Relaxed point defects in ZrTiN4Zn2 (P1)

Each is one defect in a periodic cell, named by the atoms that it adds and removes. Nearby atoms may have rearranged, and its site needn't be the most stable one. Unless it was free, the lattice is the bulk crystal's, which may come from another functional.

One interstitial N atom (N33Ti8Zn16Zr8, charge +4, atomic moments summing to 0.8 μB), loosely relaxed in r2SCAN:
65
Lattice="-5.4762 -6.3148 5.2113 5.4861 6.3533 5.2684 -5.5583 6.3775 -5.2217" pbc="T T T"
Zn -6.433 4.821 -2.372
Zn -3.659 3.251 -2.318
Zn -3.711 6.404 -1.987
N -7.406 3.226 -1.356
N -4.553 1.654 -1.324
N -1.856 3.192 -1.27
N -4.651 4.821 -1.317
N -1.877 6.341 -1.262
N -1.948 9.509 -1.267
Ti -8.074 1.676 -0.418
Zr -0.107 3.163 -0.069
Zr -5.496 0.06 -0.013
Zr -5.524 3.279 0.021
Ti -2.803 1.676 0.097
Ti -2.725 4.852 0.144
Ti -2.747 8.067 0.119
N -9.167 0.182 0.832
N -3.604 0.034 0.947
N -6.591 1.65 0.884
N -1.052 1.581 0.975
N -3.614 3.221 0.968
N -6.651 4.823 0.954
N -1.014 4.764 1.012
N -3.6 6.392 0.975
N -1.054 7.988 0.991
N -1.088 11.183 0.992
N -9.208 1.212 1.573
Zn -6.516 1.636 2.839
Zn -3.679 -3.08 2.863
Zn -6.535 -1.514 2.872
Zn -3.711 0.12 2.863
Zn -1 1.658 2.907
Zn -3.719 3.222 2.892
Zn -6.613 4.764 2.859
Zn -0.957 4.838 2.919
Zn -3.703 6.393 2.895
Zn 1.827 6.402 2.906
Zn -0.802 7.996 2.858
Zn 1.809 3.277 3.06
N -1.878 0.056 3.921
N -4.615 1.655 3.89
N -4.603 4.836 3.919
N 0.88 4.825 3.921
N 3.599 6.331 3.907
N -1.885 6.463 3.895
N -4.502 -1.551 3.982
N 0.812 1.639 4.033
N -1.931 3.269 3.992
Ti -2.662 -1.249 5.041
Zr -5.512 0.07 5.204
Zr -5.55 3.266 5.187
Ti -2.716 4.646 5.171
Ti -2.782 1.687 5.35
Zr -0.001 3.226 5.302
Zr 0.026 0.074 5.365
Ti 2.733 4.821 5.371
N -3.582 0.07 6.165
N -1.063 1.655 6.245
N 1.921 3.224 6.215
N -3.617 3.254 6.199
N -1.104 4.831 6.224
N -3.744 -3.921 6.495
Zn -1.024 1.676 8.133
N 0.943 1.648 9.11
Zr -0.151 0.031 10.261

One interstitial N atom (N33Ti8Zn16Zr8, charge -2, atomic moments summing to 0.8 μB), loosely relaxed in r2SCAN:
65
Lattice="-5.4762 -6.3148 5.2113 5.4861 6.3533 5.2684 -5.5583 6.3775 -5.2217" pbc="T T T"
Zn -3.682 3.21 -2.287
Zn -6.414 4.681 -2.334
Zn -3.702 6.412 -2.275
N -4.559 1.65 -1.277
N -1.832 3.128 -1.341
N -7.376 3.168 -1.279
N -1.87 6.352 -1.306
N -4.572 4.766 -1.242
N -2.19 9.552 -1.138
Ti -8.249 1.773 -0.085
Zr -10.988 0.083 -0.011
Ti -2.753 1.659 0.021
Zr -0.04 3.204 0.012
Ti -2.788 4.92 0.033
Ti -2.773 8.117 0.163
Zr -5.514 3.235 0.355
N -3.589 0.046 0.928
N -6.633 1.523 0.888
N -3.465 3.217 0.928
N -6.642 4.936 0.903
N -9.13 0.072 1.017
N -1.008 1.599 0.976
N -1.03 4.803 0.987
N -3.64 6.385 0.965
N -1.026 8.03 0.975
N -1.04 11.105 0.985
N -5.609 3.226 2.649
Zn -6.695 1.56 2.807
Zn -6.732 4.86 2.812
Zn -3.654 -3.113 2.926
Zn -6.447 -1.57 2.889
Zn -3.605 0.02 2.872
Zn -1.025 1.561 2.896
Zn -3.557 3.239 2.888
Zn 1.72 3.197 2.865
Zn -1.055 4.796 2.915
Zn -3.626 6.44 2.907
Zn -0.903 8.038 2.919
Zn 1.838 6.358 2.962
N -1.81 -0.105 3.844
N -4.577 -1.525 3.894
N 0.886 1.607 3.88
N -1.849 3.135 3.93
N 0.844 4.794 3.876
N 3.657 6.287 3.938
N -1.854 6.409 3.897
N -4.328 1.533 4.081
N -4.344 4.948 4.104
Zr -5.522 3.248 4.85
Zr -0.016 0.067 5.147
Ti -2.739 -1.451 5.217
Zr -5.479 0.099 5.248
Zr -0.061 3.235 5.207
Zr -0.04 6.376 5.175
Ti -2.815 1.749 5.378
Ti 2.799 4.791 5.385
Ti -2.845 4.918 5.427
N -3.575 -3.128 6.138
N -3.582 0.029 6.235
N -0.979 1.62 6.223
N -3.65 3.251 6.232
N -0.982 4.812 6.247
N 1.874 3.21 6.276
Zn -0.935 1.61 8.136
N 0.942 1.626 9.144

One interstitial Zn atom (N32Ti8Zn17Zr8, charge +2), loosely relaxed in r2SCAN:
65
Lattice="-5.4762 -6.3148 5.2113 5.4861 6.3533 5.2684 -5.5583 6.3775 -5.2217" pbc="T T T"
Zn -3.623 3.201 -2.368
Zn -6.526 4.745 -2.366
Zn -3.672 6.382 -2.316
N -4.623 4.804 -1.367
N -7.397 3.128 -1.337
N -1.869 3.126 -1.28
N -1.888 6.256 -1.266
N -1.963 9.455 -1.297
Ti -8.264 1.666 -0.156
Zr -5.437 3.236 -0.159
Zr -5.49 0.06 -0.025
Zr -5.522 6.418 -0.019
Ti -2.79 8.096 0.031
Zr 0.02 0.03 0.081
Ti -2.698 1.71 0.056
Ti -2.733 4.883 0.09
Zr -0.034 6.394 0.097
N -3.587 0.022 0.927
N -3.609 3.204 0.937
N -9.098 0.062 0.951
N -1.016 1.62 1.015
N -6.526 1.663 0.992
N -6.547 4.791 0.996
N -1.036 4.781 1.036
N -3.635 6.384 0.95
N -1.072 7.996 0.974
N -1.09 11.138 0.987
Zn -7.383 3.237 1.944
Zn -3.62 -3.137 2.854
Zn -6.47 -1.622 2.918
Zn -3.645 0.035 2.865
Zn -6.293 1.239 2.88
Zn -1.031 1.569 2.934
Zn -3.662 3.219 2.878
Zn 1.438 3.204 2.919
Zn -6.256 5.249 2.853
Zn -3.664 6.415 2.887
Zn 1.844 6.373 2.923
Zn -0.979 7.947 2.879
Zn -1.064 4.777 2.96
N -4.534 -4.727 3.907
N -4.54 -1.546 3.922
N -1.865 -0.068 3.909
N -4.573 1.62 3.902
N 0.88 1.584 3.927
N -4.589 4.846 3.907
N 0.849 4.815 3.938
N 0.885 7.968 3.895
N -1.894 3.142 3.965
N 3.619 6.345 3.976
N -1.92 6.383 3.975
Zr -5.555 3.262 5.129
Zr -5.442 -3.102 5.231
Ti -2.767 -1.348 5.158
Ti -2.751 1.777 5.285
Zr -0.032 3.236 5.324
Ti -2.78 4.909 5.345
Ti 2.76 4.882 5.282
N -3.575 -3.162 6.204
N -3.575 0.034 6.186
N -1.037 1.607 6.236
N -3.635 3.24 6.175
N 1.909 3.2 6.186
N -1.048 4.833 6.264
Zn -0.958 1.658 8.161

One interstitial Zr atom (N32Ti8Zn16Zr9, charge +4), loosely relaxed in r2SCAN:
65
Lattice="-5.4762 -6.3148 5.2113 5.4861 6.3533 5.2684 -5.5583 6.3775 -5.2217" pbc="T T T"
Zn -4.73 4.548 -3.231
Zr -3.523 6.7 -2.278
N -4.604 1.636 -1.307
N -7.402 3.172 -1.3
N -4.487 5.04 -1.344
N -1.797 6.383 -1.254
N -1.921 9.492 -1.268
N -1.806 3.147 -1.227
Ti -8.226 1.858 -0.06
Zr -5.493 3.275 -0.058
Zr -5.481 0.107 0.038
Zr 0.011 3.233 0.086
Zr 0.004 6.403 0.1
Ti -2.677 1.7 0.16
Ti -2.734 4.877 0.154
Ti -2.734 8.147 0.278
N -9.17 -0.069 0.949
N -3.556 0.047 1.01
N -6.532 1.715 0.956
N -3.601 3.264 0.952
N -6.533 4.831 0.989
N -3.596 6.441 0.995
N -1.01 8.032 1.043
N -0.986 1.6 1.05
N -1.018 4.82 1.056
N -1.004 11.157 1.083
Zn -3.723 -3.111 2.933
Zn -6.412 -1.575 2.943
Zn -1.523 -1.515 2.868
Zn -6.35 1.699 2.859
Zn -3.616 3.287 2.889
Zn -6.531 4.841 2.897
Zn -3.641 6.408 2.925
Zn -0.968 7.939 2.944
Zn 2.163 9.068 2.894
Zn -3.713 0.108 2.952
Zn -1.022 1.639 2.971
Zn 1.876 3.344 2.963
Zn -0.921 4.791 2.963
Zn 1.844 6.351 2.983
N -4.512 -4.704 3.924
N -4.568 1.677 3.905
N -4.628 4.85 3.869
N -4.551 -1.508 3.975
N -1.884 0.051 4.021
N 0.906 1.701 3.985
N -1.878 3.224 4.008
N 0.94 4.827 4.002
N -1.871 6.345 3.992
N 3.625 6.341 4.006
Zr -5.538 3.238 5.035
Ti -2.647 4.922 5.195
Ti -2.732 1.756 5.314
Zr 0.016 3.289 5.327
Ti -2.738 -1.403 5.38
Zr -0.014 0.094 5.355
Ti 2.768 4.931 5.35
N -3.535 -3.15 6.231
N -3.564 0.087 6.259
N -1.033 1.687 6.283
N -3.66 3.226 6.253
N 1.932 3.283 6.28
N -1.051 4.866 6.284
Zn -0.865 1.624 8.19
Zr 0.029 0.083 10.374

One interstitial Ti atom (N32Ti9Zn16Zr8, charge +4), loosely relaxed in r2SCAN:
65
Lattice="-5.4762 -6.3148 5.2113 5.4861 6.3533 5.2684 -5.5583 6.3775 -5.2217" pbc="T T T"
Zn -3.621 3.229 -2.306
Zn -4.157 6.468 -2.318
Zn -6.562 4.848 -2.249
N -1.782 6.716 -1.393
N -4.584 1.656 -1.322
N -7.378 3.216 -1.252
N -4.588 4.83 -1.254
N -1.822 9.615 -1.254
N -1.858 3.218 -1.24
Zr -10.959 0.115 0.023
Ti -8.347 1.831 0.004
Zr -5.53 3.236 -0.027
Zr -0.011 6.397 0.048
Ti -2.688 1.606 0.102
Zr -0.011 3.25 0.121
Ti -2.806 4.72 0.081
Zr -5.512 6.43 0.136
Ti -2.755 8.01 0.144
Zr 0.006 9.639 0.261
N -3.571 0.049 0.976
N -9.123 0.146 1.006
N -1.01 1.623 1.048
N -3.596 3.237 0.978
N -6.552 4.826 1.047
N -1.053 4.837 0.985
N -3.573 6.412 0.969
N -6.498 1.623 1.074
N -1.04 7.989 1.055
N -1.061 11.217 1.103
Zn -7.419 -0.086 1.896
Zn -6.133 -1.981 2.834
Zn -3.567 -3.113 2.9
Zn -3.635 0.042 2.919
Zn -3.691 3.26 2.906
Zn -0.935 4.828 2.887
Zn 1.899 6.419 2.936
Zn -3.613 6.461 2.92
Zn -1.041 1.646 2.971
Ti -6.39 1.916 3.002
Zn 1.871 3.234 2.956
Zn -6.444 4.924 2.968
Zn -1.011 7.977 2.959
N -4.541 -1.51 3.942
N -4.688 1.732 3.881
N 0.946 4.812 3.923
N -4.491 -4.682 3.95
N -1.874 0.05 4.016
N 0.888 1.671 3.972
N -1.906 3.249 3.967
N -4.555 4.851 3.988
N -1.853 6.35 3.955
N 3.644 6.391 4.026
Ti -2.734 4.727 5.047
Zr 0.046 6.409 5.112
Ti -2.687 -1.429 5.326
Zr 0.08 3.244 5.254
Ti -2.666 1.672 5.397
Ti 2.8 4.882 5.378
N -3.54 -3.113 6.222
N -3.579 0.095 6.212
N 1.956 3.233 6.221
N -3.535 3.26 6.226
N -0.986 1.668 6.299
N -0.989 4.825 6.262
Zn -0.941 1.617 8.219

N in place of one Zn atom (N33Ti8Zn15Zr8, charge +1), loosely relaxed in r2SCAN:
64
Lattice="-5.4762 -6.3148 5.2113 5.4861 6.3533 5.2684 -5.5583 6.3775 -5.2217" pbc="T T T"
Zn -6.559 4.758 -2.373
Zn -3.675 3.213 -2.309
Zn -3.673 6.381 -2.331
N -4.646 1.623 -1.316
N -7.42 3.117 -1.319
N -1.91 3.11 -1.262
N -4.673 4.781 -1.327
N -2.016 6.198 -1.146
Ti -8.42 1.842 -0.06
Zr -5.517 3.288 -0.102
Zr -0.017 -0.003 0.025
Zr -0.044 3.238 -0.004
Ti -2.761 1.762 0.081
Ti -2.791 7.853 0.058
Ti -2.733 4.877 0.168
N -9.111 0.092 0.935
N -1.07 7.967 0.938
N -3.628 0.054 0.985
N -1.044 1.616 0.994
N -3.668 3.176 0.995
N -6.583 4.818 0.953
N -1.016 4.812 1.036
N -3.647 6.405 1.019
N -1.088 11.111 0.972
N -6.679 1.758 1.218
N -6.469 1.938 2.493
Zn -3.648 -3.101 2.8
Zn -6.538 -1.521 2.906
Zn -3.637 0.111 2.919
Zn -0.98 1.617 2.924
Zn -3.605 3.22 2.939
Zn 1.895 3.16 2.881
Zn -0.947 4.75 2.95
Zn -6.46 4.859 2.856
Zn 1.837 6.373 2.926
Zn -1.042 7.933 2.866
Zn -3.683 6.396 2.963
N -7.14 2.772 3.302
N -4.612 -1.519 3.84
N -4.549 -4.71 3.897
N -1.84 -0.06 3.918
N 0.953 1.606 3.905
N -4.644 4.815 3.894
N -1.822 3.187 3.975
N 0.973 4.806 3.977
N 3.617 6.244 3.957
N -1.873 6.341 3.985
N -4.336 1.655 4.092
Zr -5.508 0.112 5.099
Zr -0.044 0.054 5.205
Zr -5.449 3.222 5.188
Zr -0.042 6.41 5.215
Ti -2.74 -1.406 5.271
Zr 0.036 3.207 5.277
Ti -2.725 4.948 5.332
Ti -2.776 1.762 5.375
Ti 2.68 4.976 5.364
N -3.614 -3.104 6.139
N 2.001 3.189 6.102
N -3.598 0.037 6.201
N -3.62 3.278 6.236
N -0.953 1.629 6.262
N -1.036 4.842 6.259
Zn -0.987 1.58 8.177

N in place of one Zn atom (N33Ti8Zn15Zr8, charge +3), loosely relaxed in r2SCAN:
64
Lattice="-5.4762 -6.3148 5.2113 5.4861 6.3533 5.2684 -5.5583 6.3775 -5.2217" pbc="T T T"
Zn -6.583 4.778 -2.364
Zn -3.622 3.201 -2.328
Zn -3.671 6.381 -2.328
N -4.658 4.777 -1.353
N -7.403 3.115 -1.307
N -1.889 3.132 -1.25
N -2.001 6.244 -1.151
Ti -8.495 1.729 -0.211
Zr -5.468 3.31 -0.175
Zr -0.034 3.247 0.005
Zr -0.034 -0.017 0.079
Ti -2.747 1.746 0.1
Ti -2.712 4.844 0.133
Ti -2.825 7.798 0.094
N -9.097 0.104 0.933
N -1.067 7.979 0.925
N -3.62 0.038 0.988
N -1.035 1.616 1.004
N -3.658 3.181 0.988
N -6.547 4.773 0.964
N -1.019 4.796 1.041
N -3.653 6.372 1.024
N -1.08 11.099 0.987
N -6.497 1.692 1.403
N -6.805 2.226 2.404
Zn -3.613 -3.056 2.783
Zn 1.547 3.19 2.827
Zn -6.331 5.085 2.82
Zn -1.016 7.962 2.849
Zn -6.506 -1.493 2.913
Zn -3.659 0.073 2.928
Zn -1.011 1.604 2.926
Zn -3.628 3.206 2.934
Zn -1.041 4.739 2.947
Zn -3.667 6.338 2.948
Zn 1.891 6.396 2.906
N -7.168 2.834 3.353
N -4.593 -1.547 3.864
N -1.852 -0.043 3.935
N 0.953 1.605 3.926
N -4.635 4.812 3.918
N 0.862 7.968 3.944
N -4.429 1.652 4.043
N -1.827 3.174 3.985
N 0.952 4.823 3.968
N 3.639 6.278 3.976
N -1.886 6.376 4.003
Zr -5.504 0.108 5.13
Zr 0.029 6.344 5.13
Zr -0.056 0.038 5.185
Ti -2.739 -1.475 5.31
Ti -2.755 1.7 5.301
Zr -5.37 3.225 5.251
Zr 0.015 3.184 5.331
Ti -2.701 4.951 5.359
Ti 2.7 4.954 5.398
N -3.576 -3.179 6.145
N 2.002 3.192 6.094
N -3.58 0.013 6.192
N -3.576 3.25 6.227
N -0.981 1.6 6.269
N -1.007 4.852 6.264
Zn -0.983 1.629 8.185
N 0.974 1.636 9.16

N in place of one Zn atom (N33Ti8Zn15Zr8, charge -1), loosely relaxed in r2SCAN:
64
Lattice="-5.4762 -6.3148 5.2113 5.4861 6.3533 5.2684 -5.5583 6.3775 -5.2217" pbc="T T T"
Zn -3.688 3.275 -2.339
Zn -6.464 4.834 -2.326
N -1.901 3.119 -1.306
N -7.402 3.245 -1.269
N -4.613 4.775 -1.251
N -1.926 9.453 -1.28
N -1.862 6.318 -1.172
Zr -5.477 6.433 -0.132
Zr -5.518 3.236 0.021
Zr -0.019 3.206 0.011
Ti -2.771 4.983 -0.047
Ti -2.745 8.019 0.02
Ti -8.261 1.676 0.098
Ti -2.77 1.766 0.075
Zr -0.002 6.362 0.063
N -3.599 0.013 0.95
N -9.109 -0.058 1.037
N -6.498 1.603 1.003
N -1.011 1.571 0.983
N -3.61 3.177 0.987
N -6.541 4.826 0.997
N -1.034 4.776 1.003
N -3.628 6.4 0.957
N -1.071 7.979 1.029
N -1.073 11.143 1.02
N -8.834 0.773 1.867
Zn -3.623 -3.129 2.921
Zn -6.533 -1.542 2.898
Zn -3.659 0.032 2.907
Zn -6.543 1.537 2.921
Zn -0.964 1.627 2.907
Zn -3.704 3.175 2.907
Zn 1.813 3.16 2.93
Zn -6.54 4.711 2.9
Zn -0.925 4.812 2.907
Zn -3.651 6.427 2.91
Zn 1.841 6.386 2.951
Zn -1.029 8.004 2.96
N -4.625 -1.544 3.874
N -1.869 0.031 3.927
N -4.596 1.618 3.916
N -4.594 4.809 3.93
N 3.659 6.267 3.924
N -1.878 6.368 3.932
N 0.903 7.977 3.943
N 0.816 1.73 4.006
N -1.897 3.244 3.956
N 0.935 4.802 3.963
Ti -2.686 4.647 5.111
Zr -5.498 3.224 5.249
Zr -0.041 6.409 5.238
Ti -2.661 -1.576 5.302
Ti -2.724 1.583 5.35
Zr 0.038 3.205 5.341
Ti 2.707 4.839 5.374
N -3.61 -3.069 6.189
N -3.549 0.029 6.215
N -1.012 1.589 6.24
N -3.599 3.172 6.191
N 1.937 3.207 6.241
N -1.127 4.826 6.241
Zn -0.982 1.636 8.141
N 0.939 1.618 9.16
Zr -0.107 0.027 10.317

N in place of one Zn atom (N33Ti8Zn15Zr8, charge -3), loosely relaxed in r2SCAN:
64
Lattice="-5.4762 -6.3148 5.2113 5.4861 6.3533 5.2684 -5.5583 6.3775 -5.2217" pbc="T T T"
Zr -5.485 6.397 -5.149
N -4.053 7.204 -3.705
Zn -3.695 3.256 -2.337
Zn -6.464 4.803 -2.309
N -1.884 3.108 -1.318
N -7.392 3.214 -1.276
N -1.911 9.469 -1.289
N -4.619 4.756 -1.24
N -1.847 6.266 -1.22
Ti -2.77 4.997 -0.09
Zr -5.484 6.414 -0.121
Zr -5.538 3.242 0.046
Zr 0.006 3.213 0.045
Ti -2.85 8.092 0.025
Ti -8.289 1.599 0.112
Ti -2.76 1.776 0.054
Zr -0.016 6.381 0.068
N -8.988 -0.212 0.989
N -3.597 0.014 0.958
N -6.552 1.599 1.013
N -1.1 1.651 0.984
N -3.634 3.177 0.981
N -6.529 4.836 1.005
N -1.042 4.777 1.005
N -3.617 6.397 0.957
N -1.038 7.973 1.02
N -1.056 11.145 1.037
Zn -3.607 -3.151 2.93
Zn -6.503 -1.57 2.895
Zn -3.634 0.031 2.917
Zn -6.591 1.51 2.926
Zn -0.891 1.617 2.902
Zn 1.843 3.136 2.926
Zn -3.642 3.165 2.914
Zn -0.959 4.749 2.924
Zn -6.489 4.779 2.923
Zn -3.668 6.371 2.902
Zn 1.847 6.379 2.937
Zn -1.016 7.996 2.948
N -4.576 -1.563 3.889
N -1.814 0.032 3.885
N -4.613 1.612 3.903
N -4.597 4.785 3.886
N 0.922 4.799 3.944
N -1.87 6.349 3.928
N 0.883 7.974 3.927
N -1.855 3.156 3.961
N 3.649 6.257 3.975
N 0.94 1.709 4.098
Zr -5.519 3.222 5.213
Ti -2.758 4.827 5.228
Zr -0.021 6.395 5.242
Ti -2.704 -1.534 5.309
Ti -2.692 1.679 5.326
Zr 0.021 3.23 5.336
Ti 2.779 4.932 5.316
N -3.59 -2.971 6.208
N -3.551 0.049 6.196
N -3.613 3.163 6.194
N 1.943 3.211 6.249
N -1.005 1.599 6.262
N -0.99 4.823 6.254
Zn -0.965 1.554 8.186
N 0.951 1.577 9.169

N in place of one Zn atom (N33Ti8Zn15Zr8, charge -5), loosely relaxed in r2SCAN:
64
Lattice="-5.4762 -6.3148 5.2113 5.4861 6.3533 5.2684 -5.5583 6.3775 -5.2217" pbc="T T T"
Zn -3.452 3.041 -2.43
N -5.378 4.965 -1.672
N -1.785 3.11 -1.302
N -7.52 3.171 -1.321
N -4.09 4.768 -1.336
N -1.908 9.624 -1.336
N -1.78 6.502 -1.207
Zr -5.431 3.365 -0.138
Zr -5.386 6.383 -0.135
Ti -2.752 7.862 -0.108
Zr -10.975 0.109 -0.014
Zr -5.476 0.119 -0.026
Ti -2.793 4.848 0.003
Ti -2.701 1.707 0.081
Ti -8.228 1.766 0.079
Zr -0.025 6.396 0.085
N -9.078 0.107 0.868
N -3.596 0.058 0.93
N -6.504 1.702 0.949
N -1.092 11.165 0.903
N -0.974 1.616 1.002
N -3.601 3.153 1.015
N -6.538 4.855 0.986
N -3.584 6.472 1.022
N -1.012 8.017 1.01
N -0.924 4.791 1.075
Zn -1.527 -1.597 2.689
Zn -3.761 -3.148 2.869
Zn -6.592 -1.41 2.926
Zn -3.801 0.128 2.865
Zn -0.887 1.592 2.918
Zn -6.533 1.704 2.863
Zn -3.626 3.248 2.929
Zn 1.86 3.157 2.902
Zn -6.474 4.871 2.897
Zn -3.641 6.442 2.936
Zn 1.868 6.389 2.929
Zn -1.046 8.016 2.923
Zn -0.967 4.771 2.972
N -4.635 -1.504 3.871
N -2.008 0.088 3.911
N -4.639 1.7 3.88
N -1.834 3.16 3.929
N 0.924 4.824 3.913
N -4.569 4.857 3.904
N -1.848 6.376 3.936
N 3.654 6.366 3.914
N 0.901 8.02 3.86
N 0.932 1.703 3.965
Zr -5.473 -3.031 5.202
Ti -2.625 1.663 5.222
Zr -5.479 3.261 5.195
Ti 2.769 4.779 5.223
Ti -2.65 -1.421 5.309
Zr 0.053 3.232 5.281
Ti -2.76 4.973 5.352
N -3.566 -3.106 6.182
N -3.544 0.083 6.201
N -0.995 1.63 6.214
N -3.591 3.267 6.154
N 1.903 3.301 6.219
N -1.018 4.883 6.268
Zn -0.914 1.584 8.132
N 0.922 1.63 9.14

N in place of one Zn atom (N33Ti8Zn15Zr8, charge +2, atomic moments summing to 0.7 μB), loosely relaxed in r2SCAN:
64
Lattice="-5.4762 -6.3148 5.2113 5.4861 6.3533 5.2684 -5.5583 6.3775 -5.2217" pbc="T T T"
Zn -6.569 4.762 -2.373
Zn -3.654 3.202 -2.328
Zn -3.667 6.383 -2.329
N -7.406 3.111 -1.319
N -1.903 3.127 -1.256
N -4.667 4.779 -1.348
N -2.005 6.226 -1.144
Ti -8.447 1.784 -0.133
Zr -5.49 3.296 -0.144
Zr -0.039 3.232 0.009
Zr -0.03 -0.01 0.05
Ti -2.751 1.752 0.09
Ti -2.72 4.848 0.149
Ti -2.817 7.816 0.085
N -9.107 0.088 0.935
N -1.073 7.977 0.931
N -3.624 0.045 0.993
N -1.041 1.61 1.002
N -3.662 3.173 0.988
N -6.561 4.793 0.957
N -1.021 4.798 1.038
N -3.652 6.382 1.02
N -1.091 11.107 0.975
N -6.633 1.726 1.277
N -6.585 2.125 2.457
Zn -3.622 -3.078 2.798
Zn -6.392 4.982 2.84
Zn -6.513 -1.5 2.915
Zn -3.649 0.085 2.931
Zn -0.982 1.61 2.926
Zn -3.627 3.21 2.929
Zn 1.764 3.178 2.867
Zn 1.856 6.384 2.92
Zn -1.037 7.935 2.858
Zn -0.99 4.736 2.951
Zn -3.674 6.371 2.955
N -7.189 2.847 3.286
N -4.526 -4.714 3.908
N -4.596 -1.539 3.867
N -1.843 -0.054 3.927
N 0.96 1.607 3.919
N -4.636 4.814 3.903
N 0.851 7.97 3.947
N -1.829 3.169 3.979
N 0.957 4.815 3.981
N -1.879 6.348 3.99
N 3.623 6.264 3.967
N -4.401 1.65 4.057
Zr -5.504 0.112 5.133
Zr -0.05 0.044 5.2
Zr -5.422 3.231 5.217
Zr -0.016 6.386 5.188
Ti -2.735 -1.432 5.289
Ti -2.757 1.74 5.317
Zr 0.032 3.198 5.313
Ti -2.716 4.95 5.343
Ti 2.682 4.967 5.381
N -3.587 -3.15 6.139
N 2 3.188 6.105
N -3.586 0.022 6.198
N -3.605 3.258 6.221
N -0.975 1.615 6.266
N -1.025 4.845 6.268
Zn -0.98 1.613 8.183

N in place of one Zn atom (N33Ti8Zn15Zr8, charge -2, atomic moments summing to 0.7 μB), loosely relaxed in r2SCAN:
64
Lattice="-5.4762 -6.3148 5.2113 5.4861 6.3533 5.2684 -5.5583 6.3775 -5.2217" pbc="T T T"
N -4.04 7.136 -3.697
Zn -3.695 3.256 -2.339
Zn -6.475 4.807 -2.301
N -1.889 3.11 -1.317
N -7.403 3.208 -1.26
N -4.628 4.754 -1.252
N -1.911 9.466 -1.282
N -1.858 6.285 -1.213
Ti -2.763 4.998 -0.074
Zr -5.468 6.421 -0.139
Zr -0.02 0.007 0.04
Ti -2.758 1.78 0.047
Zr -5.512 3.254 0.047
Ti -2.791 8.072 0.035
Ti -8.248 1.631 0.113
Zr -0.004 6.372 0.054
N -8.983 -0.204 0.964
N -3.601 0.009 0.96
N -6.552 1.598 1.014
N -1.089 1.645 0.985
N -3.624 3.182 0.984
N -6.527 4.837 1.007
N -1.042 4.782 0.999
N -3.619 6.401 0.958
N -1.046 7.976 1.017
N -1.061 11.139 1.044
Zn -3.619 -3.151 2.933
Zn -6.518 -1.564 2.894
Zn -3.641 0.034 2.916
Zn -6.569 1.527 2.931
Zn -0.927 1.644 2.909
Zn 1.842 3.147 2.933
Zn -3.664 3.172 2.912
Zn -6.501 4.77 2.924
Zn -0.949 4.77 2.912
Zn -3.671 6.39 2.912
Zn 1.856 6.384 2.947
Zn -1.014 7.997 2.947
N -4.597 -1.557 3.88
N -1.834 0.04 3.9
N -4.614 1.616 3.903
N -4.603 4.798 3.903
N -1.865 6.361 3.922
N 0.883 7.975 3.938
N -1.871 3.2 3.962
N 0.93 4.804 3.957
N 3.655 6.266 3.98
N 0.896 1.718 4.05
Zr -5.467 -3.094 5.242
Zr -5.498 3.227 5.22
Ti -2.702 4.746 5.198
Zr -0.015 6.396 5.233
Ti -2.678 -1.547 5.313
Ti -2.687 1.63 5.339
Zr 0.043 3.218 5.334
Ti 2.75 4.905 5.337
N -3.59 -2.988 6.21
N -3.552 0.046 6.209
N -3.597 3.157 6.193
N 1.947 3.204 6.249
N -1.03 4.81 6.245
N -0.993 1.593 6.256
Zn -0.951 1.573 8.177
N 0.944 1.584 9.193

N in place of one Zn atom (N33Ti8Zn15Zr8, charge -4, atomic moments summing to 0.9 μB), loosely relaxed in r2SCAN:
64
Lattice="-5.4762 -6.3148 5.2113 5.4861 6.3533 5.2684 -5.5583 6.3775 -5.2217" pbc="T T T"
Zn -3.453 3.056 -2.42
N -5.384 4.96 -1.667
N -1.785 3.114 -1.303
N -7.519 3.161 -1.322
N -4.115 4.779 -1.257
N -1.913 9.605 -1.336
N -1.778 6.491 -1.198
Zr -5.454 3.336 -0.158
Zr -5.386 6.411 -0.154
Ti -2.714 7.882 -0.08
Zr -10.979 0.105 -0.015
Zr -5.482 0.103 -0.025
Ti -2.767 4.866 0.021
Ti -2.696 1.699 0.1
Ti -8.238 1.771 0.073
Zr -0.007 6.4 0.082
N -9.077 0.11 0.867
N -3.587 0.058 0.922
N -6.493 1.708 0.936
N -1.095 11.16 0.899
N -0.975 1.617 1.004
N -3.598 3.16 1.002
N -6.512 4.862 0.967
N -3.595 6.464 1.018
N -1.012 8.018 1.009
N -0.919 4.798 1.059
Zn -1.529 -1.604 2.687
Zn -3.757 -3.148 2.866
Zn -6.584 -1.416 2.928
Zn -3.794 0.126 2.863
Zn -0.906 1.588 2.918
Zn -6.524 1.686 2.856
Zn -3.629 3.249 2.918
Zn 1.843 3.154 2.904
Zn -6.487 4.869 2.886
Zn -3.646 6.442 2.933
Zn 1.864 6.396 2.938
Zn -1.056 8.003 2.92
Zn -0.972 4.763 2.96
N -4.623 -1.502 3.871
N -2.012 0.076 3.923
N -4.632 1.699 3.88
N -1.842 3.157 3.929
N 0.919 4.822 3.913
N -4.579 4.857 3.901
N -1.85 6.361 3.936
N 3.651 6.373 3.914
N 0.884 8.029 3.862
N 0.91 1.699 3.964
Zr -5.469 -3.037 5.196
Ti -2.628 1.687 5.221
Zr -5.471 3.268 5.186
Ti 2.767 4.775 5.226
Ti -2.655 -1.409 5.318
Zr 0.05 3.241 5.286
Ti -2.76 4.982 5.349
N -3.554 -3.093 6.18
N -3.532 0.08 6.21
N -0.986 1.627 6.201
N -3.587 3.262 6.16
N 1.906 3.296 6.214
N -1.017 4.884 6.269
Zn -0.91 1.587 8.126
N 0.926 1.632 9.145
